Relaxed structures: I4/mmm Ba3In2O6(001) on Fm-3m CaSe(100)

5 cells of Ba3In2O6(001) on 5 of CaSe(100), with [210] along [01-3]; the film is strained by −0.1% and −0.1% in the plane and +0.2% along its normal. The learned potential PET-MAD placed the film on the substrate, for up to three pairs of terminations. DFT then relaxed up to 6 Å on each side of the interface, with the rest of the substrate held and the rest of the film rigid, and the same atoms of each slab alone.

The interface (45 Ba, 35 Ca, 30 In, 90 O and 35 Se atoms), relaxed in r2SCAN+rVV10:
235
Lattice="4.1864 8.3727 0 -8.3727 4.1864 0 0 0 64" pbc="T T F"
Se -2.093 2.092 6.71
Se -6.279 6.279 6.71
Se -2.093 6.279 6.71
Se 2.094 6.279 6.71
Se -2.093 10.465 6.71
Ca -8.372 4.185 6.822
Ca -4.186 4.185 6.822
Ca 0.001 4.185 6.822
Ca -4.186 8.372 6.822
Ca 0.001 8.372 6.822
Ca -2.093 2.093 9.675
Se -4.188 4.186 9.717
Se -0.002 4.186 9.717
Ca -6.279 6.279 9.675
Ca -2.093 6.279 9.675
Ca 2.094 6.279 9.675
Se -4.188 8.372 9.717
Se -0.002 8.372 9.717
Se 4.185 8.372 9.717
Ca -2.093 10.466 9.675
Ca 0 0 12.654
Se -2.093 2.093 12.654
Ca -4.186 4.186 12.654
Ca 0 4.186 12.654
Se -6.279 6.279 12.654
Se -2.093 6.28 12.654
Se 2.093 6.279 12.654
Ca -4.186 8.373 12.654
Ca 0 8.373 12.654
Se -2.093 10.466 12.654
Se 0 0 15.614
Ca -2.093 2.093 15.614
Se -4.186 4.186 15.614
Se 0 4.186 15.614
Ca -6.279 6.279 15.614
Ca -2.093 6.28 15.614
Ca 2.093 6.279 15.614
Se -4.186 8.373 15.614
Se 0 8.373 15.614
Ca -2.093 10.466 15.614
Ca 0 0 18.575
Se -2.093 2.093 18.575
Ca -4.186 4.186 18.575
Ca 0 4.186 18.575
Se -6.279 6.279 18.575
Se -2.093 6.28 18.575
Se 2.093 6.279 18.575
Ca -4.186 8.373 18.575
Ca 0 8.373 18.575
Se -2.093 10.466 18.575
Se -8.367 4.184 21.377
Ca -2.119 2.134 21.51
Ca 2.057 6.245 21.511
Ca -6.229 6.306 21.515
Ca -2.057 10.419 21.516
Se -4.198 4.18 21.572
Se 0.008 4.166 21.574
Ca -2.089 6.277 21.637
Se -4.183 8.387 21.572
Se 0.023 8.371 21.574
Ca -8.365 4.184 24.053
Se -2.024 2.086 24.477
Se -6.27 6.208 24.489
Se 2.11 6.327 24.478
Se -2.144 10.467 24.492
Ca 0.066 4.014 24.627
Ca -4.335 4.123 24.634
Se -2.088 6.281 24.601
Ca 0.181 8.412 24.63
Ca -4.223 8.529 24.636
O 0.234 3.421 27.039
O -4.897 3.96 27.042
O 0.783 8.546 27.039
O -4.355 9.102 27.043
Ba -2.364 3.478 27.525
Ba 0.729 5.935 27.525
Ba -4.797 6.562 27.526
Ba -1.738 9 27.527
Ba -4.117 12.51 27.497
O -2.038 6.24 27.575
In 0.478 2.972 29.071
In -5.315 3.722 29.081
In 1.232 8.77 29.073
In -4.57 9.519 29.084
O -1.187 1.58 29.323
O -6.707 5.391 29.326
O 2.621 7.102 29.332
O -2.897 10.907 29.334
In -2.037 6.24 29.574
O -6.23 8.334 29.625
O 0.051 10.433 29.624
O -3.772 4.987 29.848
O -0.309 7.503 29.847
O -3.299 7.974 29.839
O -0.783 4.511 29.856
Ba -4.136 12.526 31.358
Ba -2.474 3.269 31.456
Ba 0.933 5.811 31.456
Ba -5.016 6.677 31.455
Ba -1.608 9.218 31.455
O -1.204 1.639 33.243
O -0.785 4.57 33.242
O -3.716 4.988 33.243
O -6.646 5.407 33.242
O 2.564 7.081 33.242
O -0.367 7.5 33.243
O -3.297 7.919 33.242
O -6.228 8.337 33.243
O 0.052 10.431 33.242
O -2.878 10.849 33.243
In 0.471 2.894 33.641
In -5.39 3.732 33.641
In -2.041 6.243 33.641
In 1.308 8.755 33.641
In -4.553 9.592 33.641
Ba -2.46 3.314 35.387
Ba 0.889 5.826 35.387
Ba -4.972 6.663 35.387
Ba -1.623 9.175 35.387
Ba -4.135 12.524 35.387
O 0.47 2.894 35.725
O -5.391 3.731 35.725
O -2.042 6.243 35.725
O 1.307 8.755 35.725
O -4.554 9.592 35.725
O -2.46 3.311 37.938
O 0.889 5.823 37.938
O -4.971 6.66 37.938
O -1.623 9.172 37.938
O -4.134 12.521 37.938
Ba 0.471 2.895 38.275
Ba -5.39 3.732 38.275
Ba -2.041 6.244 38.275
Ba 1.308 8.756 38.275
Ba -4.553 9.593 38.275
In -2.46 3.312 40.022
In 0.889 5.824 40.022
In -4.972 6.661 40.022
In -1.623 9.173 40.022
In -4.135 12.522 40.022
O -1.203 1.638 40.419
O -0.786 4.569 40.419
O -3.715 4.987 40.419
O -6.647 5.407 40.419
O 2.563 7.081 40.419
O -0.366 7.499 40.419
O -3.298 7.919 40.419
O -6.227 8.336 40.419
O 0.051 10.43 40.419
O -2.878 10.848 40.419
Ba 0.47 2.895 42.228
Ba -5.391 3.732 42.228
Ba -2.042 6.244 42.228
Ba 1.307 8.756 42.228
Ba -4.554 9.593 42.228
O -1.204 1.639 44.037
O -0.785 4.569 44.038
O -3.715 4.988 44.037
O -6.646 5.406 44.038
O 2.564 7.081 44.038
O -0.366 7.5 44.037
O -3.297 7.918 44.038
O -6.227 8.337 44.037
O 0.052 10.43 44.038
O -2.878 10.849 44.037
In -2.46 3.313 44.435
In 0.889 5.825 44.435
In -4.971 6.662 44.435
In -1.622 9.174 44.435
In -4.134 12.523 44.435
Ba 0.471 2.895 46.182
Ba -5.39 3.733 46.182
Ba -2.041 6.244 46.182
Ba 1.308 8.756 46.182
Ba -4.553 9.594 46.182
O -2.461 3.313 46.52
O 0.888 5.825 46.52
O -4.973 6.662 46.52
O -1.624 9.174 46.52
O -4.135 12.523 46.52
O 0.471 2.893 48.733
O -5.39 3.73 48.733
O -2.041 6.242 48.733
O 1.308 8.753 48.733
O -4.553 9.591 48.733
Ba -2.46 3.313 49.07
Ba 0.889 5.825 49.07
Ba -4.972 6.663 49.07
Ba -1.622 9.174 49.07
Ba -4.134 12.524 49.07
In 0.47 2.894 50.817
In -5.391 3.731 50.817
In -2.042 6.243 50.817
In 1.308 8.755 50.817
In -4.553 9.592 50.817
O -1.205 1.639 51.214
O -0.784 4.569 51.214
O -3.717 4.988 51.214
O -6.645 5.406 51.214
O 2.564 7.08 51.214
O -0.368 7.5 51.214
O -3.296 7.918 51.214
O -6.228 8.337 51.214
O 0.053 10.43 51.214
O -2.879 10.849 51.214
Ba -2.461 3.313 53.029
Ba 0.888 5.825 53.029
Ba -4.973 6.662 53.029
Ba -1.624 9.174 53.029
Ba -4.136 12.523 53.029
O -1.202 1.639 54.839
O -0.787 4.568 54.841
O -3.713 4.988 54.839
O -6.648 5.405 54.841
O 2.562 7.08 54.841
O -0.364 7.5 54.839
O -3.299 7.917 54.841
O -6.225 8.337 54.839
O 0.051 10.429 54.841
O -2.876 10.849 54.839
In 0.473 2.896 55.242
In -5.388 3.734 55.242
In -2.039 6.245 55.242
In 1.31 8.757 55.242
In -4.55 9.594 55.242
Ba -2.455 3.313 56.981
Ba 0.894 5.825 56.981
Ba -4.967 6.662 56.981
Ba -1.618 9.174 56.981
Ba -4.13 12.523 56.981
O 0.472 2.899 57.302
O -5.389 3.736 57.302
O -2.04 6.248 57.302
O 1.309 8.76 57.302
O -4.552 9.597 57.302

The strained slab of I4/mmm Ba3In2O6(001) alone (45 Ba, 30 In and 90 O atoms), relaxed in r2SCAN+rVV10:
165
Lattice="4.1864 8.3727 0 -8.3727 4.1864 0 0 0 43.2" pbc="T T F"
O -5.465 3.678 6.55
O -2.049 6.168 6.55
O 1.224 8.685 6.545
O -4.598 9.511 6.543
O 0.439 2.823 6.553
Ba -2.4 3.348 6.876
Ba -8.254 4.181 6.87
Ba 0.93 5.862 6.862
Ba -4.931 6.7 6.87
Ba -1.569 9.201 6.863
In 0.49 2.892 8.607
In -5.375 3.729 8.602
In -2.021 6.242 8.603
In 1.321 8.752 8.597
In -4.537 9.59 8.596
O -1.195 1.631 8.992
O -0.775 4.556 9.002
O -3.701 4.979 8.992
O -6.636 5.397 9.009
O 2.574 7.073 8.985
O -0.354 7.492 9.018
O -3.286 7.908 8.99
O -6.212 8.328 9.007
O 0.062 10.424 8.995
O -2.869 10.841 9.004
Ba -2.45 3.304 10.814
Ba 0.902 5.817 10.813
Ba -4.959 6.654 10.815
Ba -1.613 9.166 10.813
Ba -4.126 12.513 10.812
O -1.195 1.63 12.619
O -0.776 4.561 12.619
O -3.707 4.979 12.619
O -6.637 5.398 12.619
O 2.573 7.072 12.619
O -0.358 7.49 12.619
O -3.288 7.91 12.619
O -6.218 8.328 12.619
O 0.062 10.421 12.619
O -2.869 10.84 12.619
In 0.48 2.885 13.017
In -5.381 3.723 13.017
In -2.032 6.234 13.017
In 1.317 8.746 13.017
In -4.544 9.583 13.017
Ba -2.451 3.305 14.763
Ba 0.898 5.817 14.763
Ba -4.963 6.654 14.763
Ba -1.614 9.166 14.763
Ba -4.125 12.515 14.763
O 0.479 2.885 15.101
O -5.382 3.722 15.101
O -2.033 6.234 15.101
O 1.316 8.746 15.101
O -4.545 9.583 15.101
O -2.451 3.302 17.314
O 0.898 5.814 17.314
O -4.962 6.651 17.314
O -1.613 9.163 17.314
O -4.125 12.512 17.314
Ba 0.48 2.886 17.651
Ba -5.381 3.723 17.651
Ba -2.032 6.235 17.651
Ba 1.317 8.747 17.651
Ba -4.544 9.584 17.651
In -2.451 3.303 19.398
In 0.898 5.815 19.398
In -4.963 6.652 19.398
In -1.614 9.164 19.398
In -4.126 12.513 19.398
O -1.194 1.629 19.795
O -0.777 4.561 19.795
O -3.706 4.978 19.795
O -6.638 5.398 19.795
O 2.572 7.072 19.795
O -0.357 7.49 19.795
O -3.289 7.91 19.795
O -6.218 8.327 19.795
O 0.06 10.421 19.795
O -2.869 10.839 19.795
Ba 0.479 2.886 21.604
Ba -5.382 3.723 21.604
Ba -2.033 6.235 21.604
Ba 1.316 8.747 21.604
Ba -4.545 9.584 21.604
O -1.194 1.63 23.414
O -0.776 4.56 23.415
O -3.706 4.979 23.414
O -6.637 5.397 23.415
O 2.573 7.072 23.415
O -0.357 7.491 23.414
O -3.288 7.909 23.415
O -6.218 8.328 23.414
O 0.061 10.421 23.415
O -2.869 10.84 23.414
In -2.451 3.304 23.812
In 0.898 5.816 23.812
In -4.962 6.653 23.812
In -1.613 9.165 23.812
In -4.125 12.514 23.812
Ba 0.48 2.886 25.558
Ba -5.381 3.724 25.558
Ba -2.032 6.235 25.558
Ba 1.317 8.747 25.558
Ba -4.544 9.585 25.558
O -2.452 3.304 25.896
O 0.897 5.816 25.896
O -4.964 6.653 25.896
O -1.614 9.165 25.896
O -4.126 12.514 25.896
O 0.48 2.884 28.109
O -5.381 3.721 28.109
O -2.032 6.233 28.109
O 1.317 8.744 28.109
O -4.544 9.582 28.109
Ba -2.451 3.304 28.446
Ba 0.898 5.816 28.446
Ba -4.963 6.654 28.446
Ba -1.613 9.165 28.446
Ba -4.125 12.514 28.446
In 0.479 2.885 30.193
In -5.382 3.722 30.193
In -2.032 6.234 30.193
In 1.317 8.745 30.193
In -4.544 9.583 30.193
O -1.196 1.63 30.59
O -0.775 4.56 30.59
O -3.707 4.979 30.59
O -6.636 5.397 30.59
O 2.574 7.071 30.59
O -0.358 7.491 30.59
O -3.287 7.909 30.59
O -6.219 8.328 30.59
O 0.062 10.421 30.59
O -2.87 10.84 30.59
Ba -2.452 3.304 32.405
Ba 0.897 5.816 32.405
Ba -4.964 6.653 32.405
Ba -1.615 9.165 32.405
Ba -4.127 12.514 32.405
O -1.192 1.63 34.215
O -0.778 4.559 34.217
O -3.704 4.979 34.215
O -6.638 5.396 34.217
O 2.571 7.071 34.217
O -0.355 7.491 34.215
O -3.289 7.908 34.217
O -6.216 8.328 34.215
O 0.06 10.42 34.217
O -2.867 10.84 34.215
In 0.482 2.887 34.618
In -5.379 3.724 34.618
In -2.03 6.236 34.618
In 1.32 8.748 34.618
In -4.541 9.585 34.618
Ba -2.446 3.304 36.358
Ba 0.903 5.816 36.358
Ba -4.958 6.653 36.358
Ba -1.609 9.165 36.358
Ba -4.121 12.514 36.358
O 0.481 2.89 36.678
O -5.38 3.727 36.678
O -2.031 6.239 36.678
O 1.318 8.751 36.678
O -4.543 9.588 36.678
